Relaxed structures: Hf on Ga2AsSb(001)

The contact is strained to fit the semiconductor's face, in one or more orientations, and the learned potential PET-MAD chose the terminations. DFT then relaxed each cell, with the semiconductor's middle held.

A periodic cell with two interfaces (As16Ga24Hf36Sb12), relaxed in r2SCAN:
88
Lattice="4.1757 4.1757 0 -8.3514 4.1757 0 3.5196 1.0044 39.4515" pbc="T T T"
As -6.264 4.176 0
As -2.088 4.176 0
As 2.088 4.176 0
Ga -2.088 2.088 1.374
Ga 2.088 2.088 1.374
Ga -2.088 6.264 1.374
Sb 0 2.088 2.953
Sb -4.176 6.264 2.953
Sb 0 6.264 2.953
Ga -4.176 4.176 4.532
Ga 0 4.176 4.532
Ga 4.176 4.176 4.532
As -6.264 4.176 5.905
As -2.088 4.176 5.905
As 2.088 4.176 5.905
Ga 2.004 2.073 7.311
Ga -2.051 6.258 7.264
Ga -2.07 2.079 7.356
Sb -4.179 6.938 8.646
Sb -0.013 1.57 8.976
Sb -0.015 6.434 8.99
Ga 0.567 4.226 10.31
Ga -3.595 6.51 11.131
As -6.064 4.476 11.413
As -2.621 2.964 11.535
Ga 2.801 3.875 11.592
Hf 0.111 2.231 11.937
Hf -1.049 5.951 11.936
Hf -3.933 4.757 13.238
Hf -3.477 8.034 13.614
Hf 1.503 5.298 13.708
As -1.339 3.768 13.819
As 2.205 2.446 13.914
As -0.919 6.858 14.477
Hf 0.035 2.231 15.621
Hf -2.825 3.486 16.107
Hf -5.55 4.949 16.053
Hf 2.651 3.882 16.317
Hf -2.928 6.511 16.426
Hf -0.199 5.12 16.49
Hf 4.947 4.605 18.435
Hf 2.138 5.963 18.511
Hf -0.664 7.382 18.532
Hf 0.667 3.352 18.75
Hf -2.163 4.774 18.898
Hf -4.911 6.232 18.861
Hf 0.133 5.528 20.933
Hf 2.935 4.206 21.02
Hf -2.65 6.963 20.956
Hf 1.448 1.629 21.296
Hf -1.352 2.947 21.337
Hf -4.15 4.385 21.318
Hf -1.905 5.123 23.36
Hf 3.722 2.415 23.458
Hf 0.964 3.763 23.456
Hf 0.823 6.78 23.727
Hf -1.99 8.248 23.717
Hf 3.586 5.409 24.062
As -1.253 6.281 25.677
Hf 1.881 2.322 26.132
Hf 4.813 3.551 26.121
Hf -1.014 3.412 26.199
Hf -4.136 4.447 26.325
Hf 1.265 5.398 26.376
As 6.236 4.567 28.215
Hf -1.419 5.963 28.305
Hf 3.587 5.204 28.363
Ga -4.257 6.4 28.385
Ga 0.843 3.821 28.467
Ga 1.34 7.31 28.474
Sb -0.892 3.234 30.416
Sb 2.913 3.175 30.581
Sb -0.582 7.271 30.657
Ga -4.837 5.246 32.149
Ga 3.542 5.236 32.115
Ga -0.654 5.251 32.243
As -2.744 5.18 33.546
As 1.432 5.18 33.546
As 5.608 5.18 33.546
Ga 1.432 3.092 34.92
Ga -2.744 7.268 34.92
Ga 1.432 7.268 34.92
Sb -0.656 3.092 36.499
Sb 3.52 3.092 36.499
Sb -0.656 7.268 36.499
Ga -4.832 5.18 38.078
Ga -0.656 5.18 38.078
Ga 3.52 5.18 38.078

A periodic cell with two interfaces (As30Ga52Hf78Sb24), relaxed in r2SCAN:
184
Lattice="4.1757 8.3514 0 -8.3514 8.3514 0 -0.2655 0.1564 40.9843" pbc="T T T"
As -2.088 4.176 0
As 2.088 4.176 0
As -6.264 8.351 0
As -2.088 8.351 0
As 2.088 8.351 0
As -2.088 12.527 0
Ga -2.088 2.088 1.374
Ga -6.264 6.264 1.374
Ga -2.088 6.264 1.374
Ga 2.088 6.264 1.374
Ga -6.264 10.439 1.374
Ga -2.088 10.439 1.374
Sb 0 2.088 2.953
Sb -4.176 6.264 2.953
Sb 0 6.264 2.953
Sb -4.176 10.439 2.953
Sb 0 10.439 2.953
Sb -4.176 14.615 2.953
Ga -4.176 4.176 4.532
Ga 0 4.176 4.532
Ga -8.351 8.351 4.532
Ga -4.176 8.351 4.532
Ga 0 8.351 4.532
Ga -4.176 12.527 4.532
As -2.088 4.176 5.905
As -6.264 8.351 5.905
As -2.088 8.351 5.905
As 2.088 8.351 5.905
As -6.264 12.527 5.905
As -2.088 12.527 5.905
Ga -6.272 6.261 7.226
Ga -2.118 6.306 7.284
Ga -6.109 10.444 7.262
Ga -2.056 10.419 7.253
Ga 1.991 10.428 7.254
Ga 1.989 6.292 7.43
Sb 0.056 2.275 8.75
Sb -4.243 6.012 8.887
Sb -4.085 13.951 8.937
Sb -0.17 7.134 9.039
Sb -0.019 10.069 8.992
Sb -4.039 10.28 9.033
Ga -4.001 16.443 9.94
Ga -2.223 12.141 10.121
Ga 0.222 4.421 10.233
Ga -2.537 4.214 10.304
Ga -3.059 7.908 10.395
Hf 2.158 6.374 10.859
Hf 2.358 9.8 11.084
Hf -2.206 14.636 11.47
Hf -7.062 10.038 11.644
Hf -1.151 6.24 11.798
Hf -0.359 11.118 11.789
Hf -3.568 10.536 11.928
As -5.557 12.299 12.086
As -3.726 5.382 12.325
As -5.126 8.436 12.315
Ga 0.811 8.177 12.431
As -0.754 3.424 12.478
As -4.38 16.055 12.493
As -1.56 8.862 12.749
Hf 1.044 4.639 14.259
Hf -3.615 7.483 14.339
Hf -4.109 13.1 14.295
Hf -5.439 10.277 14.448
Hf -0.216 1.703 14.479
Hf -2.123 4.639 14.497
Hf -6.746 7.491 14.452
Hf 0.724 10.105 14.484
Hf -1.091 13.042 14.46
Hf 2.39 7.41 14.638
Hf -0.615 7.271 14.757
Hf -2.321 10.379 14.783
Hf -5.729 12.083 16.82
Hf -0.501 3.671 16.906
Hf -5.298 6.531 16.887
Hf 0.455 11.959 16.921
Hf -4.26 14.842 16.916
Hf 0.942 6.334 17.049
Hf -2.296 6.429 17.034
Hf -3.951 9.202 16.974
Hf -7.098 9.265 16.998
Hf 2.307 9.264 16.989
Hf -2.692 12.178 16.997
Hf -0.758 9.178 17.088
Hf -1.013 13.069 19.426
Hf 1.109 4.564 19.47
Hf -1.99 4.68 19.525
Hf -6.886 7.417 19.503
Hf -5.427 10.224 19.53
Hf -4.223 13.107 19.495
Hf -0.266 1.89 19.58
Hf -3.736 7.439 19.586
Hf -0.668 7.431 19.593
Hf 2.539 7.501 19.575
Hf -2.3 10.191 19.567
Hf 0.829 10.168 19.566
Hf -3.677 3.76 21.907
Hf -2.662 12.076 21.904
Hf -5.355 6.454 21.994
Hf 0.915 6.472 22.005
Hf -5.743 11.973 21.997
Hf -6.981 9.138 22.059
Hf -4.348 14.86 22.132
Hf -0.568 3.798 22.164
Hf -3.87 9.202 22.189
Hf -0.721 9.21 22.162
Hf -2.183 6.546 22.259
Hf 2.441 9.259 22.251
Hf 2.343 5.287 24.395
Hf -1.139 11.233 24.358
Hf -2.688 13.766 24.416
Hf -2.334 2.82 24.525
Hf -3.869 5.483 24.48
Hf 0.695 2.469 24.607
Hf 0.803 8.175 24.61
Hf -5.553 8.188 24.703
Hf -4.241 11.024 24.699
Hf -0.625 5.516 24.774
Hf -2.336 8.537 24.83
Hf -4.47 16.178 25.045
Ga -0.081 9.985 26.541
As -4.226 13.407 26.532
As -0.805 3.662 26.692
Ga 1.579 6.688 26.735
As -3.55 6.97 26.708
Ga -7.222 9.196 26.989
Hf -6.323 11.914 27.017
Hf -2.41 11.403 27.189
Hf -3.416 4.223 27.328
Hf -6.23 6.461 27.364
Hf 2.475 9.579 27.406
Hf -4.568 9.391 27.514
Hf -0.932 7.509 27.724
Ga -4.391 15.831 28.538
Ga 0.913 5.255 28.819
As -2.45 9.202 29.141
As -1.329 12.928 29.188
Hf -0.013 10.309 29.283
Hf -3.906 6.795 29.449
Ga 1.557 7.845 29.362
Hf -4.462 13.042 29.39
As -6.109 8.319 29.503
Ga -1.409 2.956 29.559
Ga -1.432 5.517 29.769
Hf -6.88 10.866 29.783
Ga -2.322 11.018 30.893
Ga 1.991 5.924 31.063
Sb -4.76 10.777 31.939
Sb -3.801 14.665 32.046
Sb -0.129 2.232 32.133
Sb -4.705 6.461 32.145
Sb 0.127 10.63 32.136
Sb -0.336 6.335 32.184
Ga 3.926 8.43 33.627
Ga -0.274 4.277 33.748
Ga -4.435 4.372 33.721
Ga -0.271 8.511 33.689
Ga -4.457 8.575 33.657
Ga -4.433 12.727 33.703
As -2.353 4.332 35.079
As 1.822 4.332 35.079
As -6.529 8.508 35.079
As -2.353 8.508 35.079
As 1.822 8.508 35.079
As -2.353 12.684 35.079
Ga -2.353 6.42 36.453
Ga 1.822 6.42 36.453
Ga -6.529 10.596 36.453
Ga -2.353 10.596 36.453
Ga 1.822 10.596 36.453
Ga -2.353 14.771 36.453
Sb -0.265 2.244 38.032
Sb -4.441 6.42 38.032
Sb -0.265 6.42 38.032
Sb -4.441 10.596 38.032
Sb -0.265 10.596 38.032
Sb -4.441 14.771 38.032
Ga -0.265 4.332 39.61
Ga -4.441 8.508 39.61
Ga -0.265 8.508 39.61
Ga 3.91 8.508 39.61
Ga -4.441 12.684 39.61
Ga -0.265 12.684 39.61
